Relaxed structures from a DFT study of Mo substituting for Si at the coincidence interface of tetragonal MoSi2(110) with N-terminated WC-type TaN(0001)

They can include metastable forms and reference structures, such as a clean host or a free molecule. Learned potentials proposed many of the starting structures, and made any amorphous part.

A slab (Mo26N36Si52Ta27), relaxed in r2SCAN with the first 30 atoms held:
141
Lattice="9.0347 0 0 4.4959 7.8367 0 0 0 36.56" pbc="T T F"
Ta 1.524 0.861 13.285
Ta 4.496 0.863 13.322
Ta 2.999 3.505 13.303
Ta 4.472 6.081 13.3
Ta 7.511 6.122 13.287
Ta 10.539 6.083 13.31
Ta 7.519 0.87 13.385
Ta 6.007 3.479 13.376
Ta 9.02 3.482 13.363
N 9.16 1.657 14.522
N 10.509 4.342 14.503
N 4.483 4.357 14.505
N 7.504 4.51 14.52
N 12.018 6.946 14.511
N 2.969 1.717 14.634
N 5.902 1.678 14.597
N 5.995 6.963 14.581
N 8.972 6.95 14.637
Si 9.589 1.343 16.235
Si 7.448 5.036 16.233
Si 5.285 6.551 16.226
Mo 7.471 7.817 16.174
Si 5.327 1.342 16.294
Si 2.987 2.552 16.283
Si 9.707 6.548 16.286
Mo 5.165 3.935 16.488
Mo 9.79 3.927 16.455
Mo 11.992 7.749 16.491
Si 11.974 5.192 16.64
Si 7.537 2.621 16.73
N 6.027 1.749 6.52
N 9.043 1.748 6.514
N 3.018 1.75 6.503
N 4.517 4.361 6.507
N 7.527 4.365 6.513
N 10.538 4.361 6.506
N 6.013 6.973 6.497
N 9.027 6.974 6.504
N 12.038 6.976 6.509
Ta 1.507 0.871 7.495
Ta 4.515 0.873 7.505
Ta 7.528 0.877 7.516
Ta 3.004 3.484 7.493
Ta 6.018 3.485 7.514
Ta 9.023 3.484 7.51
Ta 4.505 6.1 7.492
Ta 7.513 6.101 7.496
Ta 10.524 6.1 7.495
N 3.004 1.74 9.08
N 6.017 1.742 9.1
N 9.018 1.742 9.092
N 4.506 4.349 9.082
N 7.51 4.347 9.091
N 10.519 4.351 9.08
N 5.998 6.965 9.075
N 9.011 6.968 9.081
N 12.021 6.973 9.084
Ta 1.5 0.871 10.449
Ta 2.999 3.482 10.449
Ta 4.496 6.095 10.448
Ta 7.509 6.096 10.45
Ta 4.512 0.871 10.463
Ta 7.522 0.872 10.477
Ta 6.011 3.482 10.474
Ta 9.019 3.482 10.466
Ta 10.52 6.096 10.451
N 5.99 6.96 11.848
N 6.012 1.74 11.904
N 9.031 1.742 11.881
N 3.007 1.754 11.862
N 4.5 4.353 11.856
N 7.516 4.359 11.879
N 10.523 4.353 11.856
N 9.024 6.963 11.864
N 12.022 6.965 11.859
Si 6.377 7.184 18.543
Si 4.073 0.617 18.607
Mo 1.846 1.939 18.633
Mo 8.608 5.865 18.632
Si 8.632 0.6 18.667
Mo 6.338 1.93 18.708
Si 4.107 3.241 18.665
Si 10.846 4.54 18.711
Si 6.326 4.579 18.665
Mo 4.102 5.866 18.713
Si 10.863 7.178 18.667
Si 8.643 3.264 18.769
Si 5.232 1.288 20.944
Si 9.769 1.289 20.922
Si 2.952 2.579 20.907
Si 7.465 2.582 20.947
Mo 5.228 3.895 20.939
Mo 9.744 3.902 20.941
Si 7.49 5.223 20.918
Si 12.02 5.22 20.93
Si 5.214 6.511 20.924
Si 9.714 6.507 20.906
Mo 7.472 7.819 20.916
Mo 11.986 7.825 20.937
Si 4.085 0.628 23.191
Si 8.613 0.627 23.197
Mo 1.837 1.944 23.196
Mo 6.363 1.931 23.199
Si 4.103 3.251 23.182
Si 8.624 3.251 23.192
Si 6.343 4.548 23.193
Si 10.86 4.546 23.206
Mo 4.087 5.87 23.183
Mo 8.611 5.856 23.192
Si 6.358 7.175 23.188
Si 10.873 7.171 23.187
Mo 5.221 3.91 25.406
Si 12.015 5.202 25.424
Si 5.226 1.311 25.457
Si 9.761 1.291 25.474
Si 2.966 2.588 25.495
Si 7.479 2.603 25.458
Mo 9.741 3.905 25.48
Si 7.495 5.215 25.454
Si 5.226 6.513 25.46
Si 9.714 6.509 25.459
Mo 7.462 7.819 25.456
Mo 11.992 7.81 25.48
Mo 6.353 1.991 27.609
Si 6.379 4.53 27.62
Si 10.966 4.517 27.6
Mo 4.146 5.824 27.633
Si 4.076 0.665 27.716
Si 8.586 0.758 27.745
Mo 1.847 1.918 27.712
Mo 8.642 5.866 27.7
Si 10.728 7.319 27.671
Si 8.581 3.239 27.833
Si 6.471 7.119 27.806
Si 4.197 3.242 27.85
Mo 10.947 5.949 29.61
Mo 4.709 7.126 29.642
Si 7.103 0.587 29.673
Si 2.102 3.348 29.747
Si 8.947 4.492 29.854
Si 4.078 4.726 30.057

A slab (Mo27N36Si51Ta27), relaxed in r2SCAN with the first 30 atoms held:
141
Lattice="9.0347 0 0 4.4959 7.8367 0 0 0 36.56" pbc="T T F"
Ta 1.524 0.861 13.285
Ta 4.496 0.863 13.322
Ta 2.999 3.505 13.303
Ta 4.472 6.081 13.3
Ta 7.511 6.122 13.287
Ta 10.539 6.083 13.31
Ta 7.519 0.87 13.385
Ta 6.007 3.479 13.376
Ta 9.02 3.482 13.363
N 9.16 1.657 14.522
N 10.509 4.342 14.503
N 4.483 4.357 14.505
N 7.504 4.51 14.52
N 12.018 6.946 14.511
N 2.969 1.717 14.634
N 5.902 1.678 14.597
N 5.995 6.963 14.581
N 8.972 6.95 14.637
Si 9.589 1.343 16.235
Si 7.448 5.036 16.233
Si 5.285 6.551 16.226
Mo 7.471 7.817 16.174
Si 5.327 1.342 16.294
Si 2.987 2.552 16.283
Si 9.707 6.548 16.286
Mo 5.165 3.935 16.488
Mo 9.79 3.927 16.455
Mo 11.992 7.749 16.491
Si 11.974 5.192 16.64
Si 7.537 2.621 16.73
N 6.027 1.749 6.52
N 9.043 1.748 6.513
N 3.018 1.75 6.503
N 4.517 4.361 6.507
N 7.527 4.364 6.513
N 10.538 4.361 6.506
N 6.013 6.973 6.497
N 9.027 6.974 6.504
N 12.038 6.976 6.508
Ta 1.507 0.871 7.495
Ta 4.515 0.873 7.504
Ta 7.528 0.877 7.516
Ta 3.004 3.484 7.493
Ta 6.018 3.485 7.514
Ta 9.023 3.484 7.51
Ta 4.505 6.1 7.491
Ta 7.513 6.101 7.495
Ta 10.524 6.1 7.495
N 3.004 1.74 9.08
N 6.017 1.742 9.1
N 9.018 1.742 9.092
N 4.506 4.349 9.082
N 7.51 4.347 9.091
N 10.519 4.351 9.08
N 5.998 6.965 9.075
N 9.011 6.968 9.081
N 12.021 6.973 9.084
Ta 1.5 0.871 10.449
Ta 2.999 3.482 10.449
Ta 4.496 6.095 10.448
Ta 7.509 6.096 10.45
Ta 4.512 0.871 10.463
Ta 7.522 0.872 10.477
Ta 6.011 3.482 10.474
Ta 9.019 3.482 10.466
Ta 10.52 6.096 10.451
N 5.99 6.96 11.848
N 6.012 1.74 11.904
N 9.031 1.742 11.881
N 3.007 1.754 11.862
N 4.5 4.353 11.855
N 7.516 4.359 11.879
N 10.523 4.353 11.855
N 9.024 6.963 11.864
N 12.022 6.965 11.859
Si 6.377 7.182 18.544
Si 4.073 0.616 18.608
Mo 1.847 1.937 18.63
Mo 8.608 5.863 18.629
Si 8.632 0.599 18.668
Mo 6.338 1.928 18.706
Si 4.108 3.239 18.666
Si 10.847 4.539 18.712
Si 6.327 4.577 18.665
Mo 4.103 5.865 18.712
Si 10.863 7.177 18.667
Si 8.642 3.262 18.769
Si 5.231 1.285 20.945
Si 9.769 1.287 20.925
Si 2.952 2.576 20.908
Si 7.465 2.579 20.947
Mo 5.228 3.893 20.937
Mo 9.744 3.899 20.935
Si 7.491 5.221 20.919
Si 12.02 5.218 20.93
Si 5.214 6.509 20.925
Si 9.715 6.505 20.907
Mo 7.472 7.816 20.911
Mo 11.988 7.822 20.937
Si 4.086 0.624 23.195
Si 8.612 0.625 23.203
Mo 1.839 1.936 23.19
Mo 6.356 1.93 23.194
Si 4.102 3.247 23.189
Si 8.627 3.248 23.195
Si 6.343 4.546 23.189
Si 10.86 4.543 23.194
Mo 4.087 5.863 23.184
Mo 8.608 5.858 23.184
Si 6.361 7.173 23.187
Si 10.872 7.168 23.194
Si 7.481 2.596 25.44
Mo 5.231 3.908 25.416
Mo 9.74 3.891 25.433
Si 7.495 5.217 25.444
Si 11.989 5.186 25.426
Si 5.221 6.511 25.447
Si 0.734 1.277 25.477
Si 5.232 1.296 25.459
Si 2.957 2.605 25.513
Si 9.74 6.489 25.48
Mo 7.467 7.812 25.464
Mo 11.999 7.817 25.468
Mo 6.373 1.977 27.611
Si 6.388 4.526 27.642
Mo 4.124 5.867 27.638
Si 4.104 0.653 27.718
Si 8.605 0.775 27.739
Mo 1.848 1.923 27.722
Si 8.623 3.263 27.722
Mo 8.664 5.851 27.683
Si 10.77 7.255 27.747
Si 4.218 3.217 27.817
Mo 10.995 4.523 27.947
Si 6.559 7.171 27.852
Mo 4.822 7.14 29.565
Si 7.14 0.638 29.686
Si 9.09 4.459 29.875
Mo 10.947 6.068 29.931
Si 3.973 4.716 30.035
Si 2.152 3.183 30.156

A slab (Mo27N36Si51Ta27), relaxed in r2SCAN with the first 30 atoms held:
141
Lattice="9.0347 0 0 4.4959 7.8367 0 0 0 36.56" pbc="T T F"
Ta 1.524 0.861 13.285
Ta 4.496 0.863 13.322
Ta 2.999 3.505 13.303
Ta 4.472 6.081 13.3
Ta 7.511 6.122 13.287
Ta 10.539 6.083 13.31
Ta 7.519 0.87 13.385
Ta 6.007 3.479 13.376
Ta 9.02 3.482 13.363
N 9.16 1.657 14.522
N 10.509 4.342 14.503
N 4.483 4.357 14.505
N 7.504 4.51 14.52
N 12.018 6.946 14.511
N 2.969 1.717 14.634
N 5.902 1.678 14.597
N 5.995 6.963 14.581
N 8.972 6.95 14.637
Si 9.589 1.343 16.235
Si 7.448 5.036 16.233
Si 5.285 6.551 16.226
Mo 7.471 7.817 16.174
Si 5.327 1.342 16.294
Si 2.987 2.552 16.283
Si 9.707 6.548 16.286
Mo 5.165 3.935 16.488
Mo 9.79 3.927 16.455
Mo 11.992 7.749 16.491
Si 11.974 5.192 16.64
Si 7.537 2.621 16.73
N 6.027 1.749 6.52
N 9.043 1.748 6.514
N 3.018 1.75 6.503
N 4.517 4.361 6.507
N 7.527 4.364 6.513
N 10.538 4.361 6.506
N 6.013 6.973 6.498
N 9.027 6.974 6.504
N 12.038 6.976 6.509
Ta 1.507 0.871 7.495
Ta 4.515 0.873 7.505
Ta 7.528 0.877 7.516
Ta 3.004 3.484 7.493
Ta 6.018 3.485 7.514
Ta 9.023 3.484 7.51
Ta 4.505 6.1 7.492
Ta 7.513 6.101 7.496
Ta 10.524 6.1 7.495
N 3.004 1.74 9.08
N 6.017 1.742 9.1
N 9.018 1.742 9.092
N 4.506 4.349 9.082
N 7.51 4.347 9.091
N 10.519 4.351 9.08
N 5.998 6.965 9.075
N 9.011 6.968 9.081
N 12.021 6.973 9.084
Ta 1.5 0.871 10.449
Ta 2.999 3.482 10.449
Ta 4.496 6.095 10.448
Ta 7.509 6.096 10.45
Ta 4.512 0.871 10.463
Ta 7.522 0.872 10.477
Ta 6.011 3.482 10.474
Ta 9.019 3.482 10.466
Ta 10.52 6.096 10.451
N 5.99 6.96 11.848
N 6.012 1.74 11.904
N 9.031 1.742 11.881
N 3.007 1.754 11.862
N 4.5 4.353 11.856
N 7.516 4.359 11.88
N 10.523 4.353 11.856
N 9.024 6.963 11.864
N 12.022 6.964 11.859
Si 6.376 7.183 18.545
Si 4.074 0.617 18.61
Mo 1.847 1.938 18.628
Mo 8.608 5.864 18.628
Si 8.632 0.6 18.668
Mo 6.338 1.929 18.705
Si 4.107 3.24 18.668
Si 10.848 4.539 18.712
Si 6.326 4.578 18.666
Mo 4.103 5.865 18.71
Si 10.862 7.177 18.668
Si 8.642 3.262 18.77
Si 5.232 1.288 20.947
Si 9.769 1.289 20.923
Si 2.953 2.578 20.91
Si 7.465 2.581 20.95
Mo 5.227 3.893 20.936
Mo 9.744 3.899 20.936
Si 7.488 5.221 20.919
Si 12.02 5.219 20.932
Si 5.214 6.511 20.924
Si 9.714 6.506 20.907
Mo 7.471 7.819 20.909
Mo 11.987 7.825 20.933
Si 4.088 0.628 23.196
Si 8.616 0.629 23.2
Mo 1.838 1.945 23.192
Mo 6.362 1.932 23.196
Si 4.106 3.249 23.189
Si 8.623 3.251 23.198
Si 6.339 4.546 23.204
Si 10.86 4.546 23.202
Mo 4.088 5.867 23.177
Mo 8.611 5.853 23.173
Si 6.359 7.173 23.186
Si 10.875 7.172 23.183
Mo 5.231 3.909 25.42
Si 7.475 5.207 25.449
Si 12.013 5.198 25.416
Si 9.727 6.514 25.419
Mo 7.47 7.815 25.43
Si 5.23 1.317 25.474
Si 9.766 1.283 25.479
Si 2.975 2.585 25.503
Si 7.479 2.604 25.478
Mo 9.742 3.907 25.474
Si 5.226 6.514 25.468
Mo 11.995 7.818 25.462
Mo 6.376 1.974 27.65
Si 11.013 4.438 27.618
Mo 4.115 5.845 27.643
Mo 8.606 5.897 27.632
Si 10.736 7.258 27.632
Si 4.085 0.66 27.7
Si 8.588 0.722 27.746
Mo 1.843 1.892 27.679
Si 6.346 4.537 27.699
Si 8.64 3.189 27.829
Si 6.474 7.149 27.841
Si 4.178 3.175 28.066
Mo 10.641 5.788 29.621
Mo 4.683 7.022 29.632
Si 7.022 0.437 29.66
Si 10.34 3.261 29.721
Mo 8.361 4.714 29.772
Si 3.834 4.637 29.972

A slab (Mo26N36Si52Ta27), relaxed in r2SCAN with the first 30 atoms held:
141
Lattice="9.0347 0 0 4.4959 7.8367 0 0 0 36.56" pbc="T T F"
Ta 1.524 0.861 13.285
Ta 4.496 0.863 13.322
Ta 2.999 3.505 13.303
Ta 4.472 6.081 13.3
Ta 7.511 6.122 13.287
Ta 10.539 6.083 13.31
Ta 7.519 0.87 13.385
Ta 6.007 3.479 13.376
Ta 9.02 3.482 13.363
N 9.16 1.657 14.522
N 10.509 4.342 14.503
N 4.483 4.357 14.505
N 7.504 4.51 14.52
N 12.018 6.946 14.511
N 2.969 1.717 14.634
N 5.902 1.678 14.597
N 5.995 6.963 14.581
N 8.972 6.95 14.637
Si 9.589 1.343 16.235
Si 7.448 5.036 16.233
Si 5.285 6.551 16.226
Mo 7.471 7.817 16.174
Si 5.327 1.342 16.294
Si 2.987 2.552 16.283
Si 9.707 6.548 16.286
Mo 5.165 3.935 16.488
Mo 9.79 3.927 16.455
Mo 11.992 7.749 16.491
Si 11.974 5.192 16.64
Si 7.537 2.621 16.73
N 6.027 1.749 6.52
N 9.043 1.748 6.514
N 3.018 1.75 6.503
N 4.517 4.361 6.507
N 7.527 4.364 6.513
N 10.538 4.361 6.506
N 6.013 6.973 6.497
N 9.027 6.974 6.504
N 12.038 6.976 6.509
Ta 1.507 0.871 7.495
Ta 4.515 0.873 7.505
Ta 7.528 0.877 7.516
Ta 3.004 3.484 7.493
Ta 6.018 3.485 7.514
Ta 9.023 3.484 7.51
Ta 4.505 6.1 7.492
Ta 7.513 6.101 7.496
Ta 10.524 6.1 7.495
N 3.004 1.74 9.08
N 6.017 1.742 9.1
N 9.018 1.742 9.092
N 4.506 4.349 9.082
N 7.51 4.347 9.091
N 10.519 4.351 9.08
N 5.998 6.965 9.075
N 9.011 6.968 9.081
N 12.021 6.973 9.084
Ta 1.5 0.871 10.449
Ta 2.999 3.482 10.449
Ta 4.496 6.095 10.448
Ta 7.509 6.096 10.45
Ta 4.512 0.871 10.463
Ta 7.522 0.872 10.477
Ta 6.011 3.482 10.474
Ta 9.019 3.482 10.466
Ta 10.52 6.096 10.451
N 5.99 6.96 11.848
N 6.012 1.74 11.904
N 9.031 1.742 11.881
N 3.007 1.754 11.862
N 4.5 4.353 11.856
N 7.516 4.358 11.879
N 10.523 4.353 11.856
N 9.024 6.963 11.864
N 12.022 6.965 11.859
Si 6.377 7.183 18.543
Si 4.073 0.616 18.607
Mo 1.847 1.938 18.633
Mo 8.608 5.864 18.633
Si 8.632 0.599 18.667
Mo 6.339 1.929 18.708
Si 4.108 3.24 18.665
Si 10.847 4.539 18.711
Si 6.327 4.578 18.665
Mo 4.102 5.865 18.714
Si 10.863 7.178 18.667
Si 8.643 3.263 18.769
Si 5.232 1.287 20.944
Si 9.77 1.288 20.922
Si 2.952 2.577 20.907
Si 7.466 2.58 20.947
Mo 5.228 3.893 20.939
Mo 9.744 3.901 20.941
Si 7.491 5.222 20.918
Si 12.02 5.219 20.931
Si 5.214 6.51 20.924
Si 9.715 6.506 20.906
Mo 7.473 7.818 20.916
Mo 11.987 7.824 20.937
Si 4.086 0.627 23.191
Si 8.614 0.626 23.197
Mo 1.837 1.942 23.197
Mo 6.363 1.93 23.199
Si 4.104 3.25 23.182
Si 8.625 3.249 23.192
Si 6.344 4.546 23.193
Si 10.86 4.544 23.206
Mo 4.087 5.868 23.184
Mo 8.611 5.855 23.192
Si 6.358 7.173 23.188
Si 10.874 7.17 23.187
Mo 5.222 3.908 25.406
Si 12.016 5.201 25.424
Si 5.226 1.309 25.457
Si 9.762 1.29 25.474
Si 2.966 2.586 25.496
Si 7.48 2.601 25.457
Mo 9.741 3.903 25.481
Si 7.496 5.214 25.454
Si 5.227 6.511 25.461
Si 9.715 6.507 25.459
Mo 7.463 7.817 25.457
Mo 11.992 7.808 25.48
Mo 6.354 1.989 27.608
Si 6.38 4.529 27.62
Si 10.968 4.514 27.6
Mo 4.146 5.822 27.633
Si 4.077 0.663 27.715
Si 8.587 0.755 27.745
Mo 1.848 1.916 27.713
Mo 8.644 5.864 27.7
Si 10.729 7.317 27.671
Si 8.582 3.237 27.831
Si 6.472 7.117 27.809
Si 4.198 3.24 27.852
Mo 10.947 5.946 29.61
Mo 4.71 7.122 29.643
Si 7.105 0.584 29.673
Si 2.103 3.346 29.748
Si 8.947 4.489 29.854
Si 4.078 4.722 30.059

A slab (Mo27N36Si51Ta27), relaxed in r2SCAN with the first 30 atoms held:
141
Lattice="9.0347 0 0 4.4959 7.8367 0 0 0 36.56" pbc="T T F"
Ta 1.524 0.861 13.285
Ta 4.496 0.863 13.322
Ta 2.999 3.505 13.303
Ta 4.472 6.081 13.3
Ta 7.511 6.122 13.287
Ta 10.539 6.083 13.31
Ta 7.519 0.87 13.385
Ta 6.007 3.479 13.376
Ta 9.02 3.482 13.363
N 9.16 1.657 14.522
N 10.509 4.342 14.503
N 4.483 4.357 14.505
N 7.504 4.51 14.52
N 12.018 6.946 14.511
N 2.969 1.717 14.634
N 5.902 1.678 14.597
N 5.995 6.963 14.581
N 8.972 6.95 14.637
Si 9.589 1.343 16.235
Si 7.448 5.036 16.233
Si 5.285 6.551 16.226
Mo 7.471 7.817 16.174
Si 5.327 1.342 16.294
Si 2.987 2.552 16.283
Si 9.707 6.548 16.286
Mo 5.165 3.935 16.488
Mo 9.79 3.927 16.455
Mo 11.992 7.749 16.491
Si 11.974 5.192 16.64
Si 7.537 2.621 16.73
N 6.027 1.749 6.52
N 9.043 1.748 6.514
N 3.018 1.75 6.503
N 4.517 4.361 6.507
N 7.527 4.364 6.513
N 10.538 4.361 6.506
N 6.013 6.973 6.498
N 9.027 6.974 6.504
N 12.038 6.976 6.509
Ta 1.507 0.871 7.495
Ta 4.515 0.873 7.505
Ta 7.528 0.877 7.516
Ta 3.004 3.484 7.493
Ta 6.018 3.485 7.514
Ta 9.023 3.484 7.51
Ta 4.505 6.1 7.492
Ta 7.513 6.101 7.496
Ta 10.524 6.1 7.495
N 3.004 1.74 9.08
N 6.017 1.742 9.1
N 9.018 1.742 9.092
N 4.506 4.349 9.082
N 7.51 4.347 9.091
N 10.519 4.351 9.08
N 5.998 6.965 9.075
N 9.011 6.968 9.081
N 12.021 6.973 9.084
Ta 1.5 0.871 10.449
Ta 2.999 3.482 10.449
Ta 4.496 6.095 10.448
Ta 7.509 6.096 10.45
Ta 4.512 0.871 10.463
Ta 7.522 0.872 10.477
Ta 6.011 3.482 10.474
Ta 9.019 3.482 10.466
Ta 10.52 6.096 10.451
N 5.99 6.96 11.848
N 6.012 1.74 11.904
N 9.031 1.742 11.881
N 3.007 1.754 11.862
N 4.5 4.353 11.856
N 7.516 4.359 11.88
N 10.523 4.353 11.855
N 9.024 6.963 11.864
N 12.022 6.965 11.859
Si 6.377 7.182 18.545
Si 4.074 0.616 18.608
Mo 1.847 1.938 18.63
Mo 8.609 5.863 18.63
Si 8.633 0.599 18.667
Mo 6.339 1.929 18.706
Si 4.108 3.24 18.666
Si 10.848 4.539 18.712
Si 6.327 4.578 18.665
Mo 4.103 5.864 18.711
Si 10.863 7.176 18.668
Si 8.643 3.262 18.77
Si 5.233 1.286 20.945
Si 9.77 1.287 20.922
Si 2.954 2.577 20.906
Si 7.468 2.58 20.947
Mo 5.229 3.893 20.937
Mo 9.745 3.9 20.939
Si 7.491 5.221 20.92
Si 12.02 5.218 20.932
Si 5.215 6.509 20.926
Si 9.716 6.505 20.908
Mo 7.473 7.816 20.911
Mo 11.987 7.822 20.933
Si 4.087 0.626 23.192
Si 8.614 0.624 23.192
Mo 1.84 1.941 23.189
Mo 6.366 1.926 23.193
Si 4.105 3.249 23.179
Si 8.627 3.25 23.197
Si 6.345 4.545 23.2
Si 10.863 4.545 23.213
Mo 4.086 5.869 23.178
Mo 8.611 5.855 23.187
Si 6.36 7.17 23.19
Si 10.873 7.168 23.188
Si 9.759 1.281 25.442
Mo 5.228 3.909 25.387
Si 2.983 5.191 25.447
Si 5.222 1.315 25.456
Si 2.982 2.598 25.492
Si 7.481 2.601 25.458
Mo 9.753 3.894 25.481
Si 7.504 5.206 25.46
Si 5.223 6.497 25.457
Si 9.718 6.501 25.464
Mo 7.462 7.812 25.454
Mo 11.988 7.808 25.466
Mo 6.357 1.996 27.612
Si 6.358 4.517 27.614
Mo 4.154 5.804 27.639
Si 10.735 7.322 27.648
Si 4.071 0.66 27.727
Si 8.586 0.764 27.707
Mo 1.846 1.908 27.691
Si 10.973 4.527 27.688
Mo 8.625 5.88 27.7
Si 6.465 7.095 27.794
Si 8.615 3.262 27.858
Si 4.166 3.219 28.041
Mo 10.935 6.061 29.644
Mo 4.757 7.211 29.605
Si 7.138 0.64 29.661
Mo 1.925 3.085 29.835
Si 9.033 4.536 29.88
Si 3.879 4.722 30.044
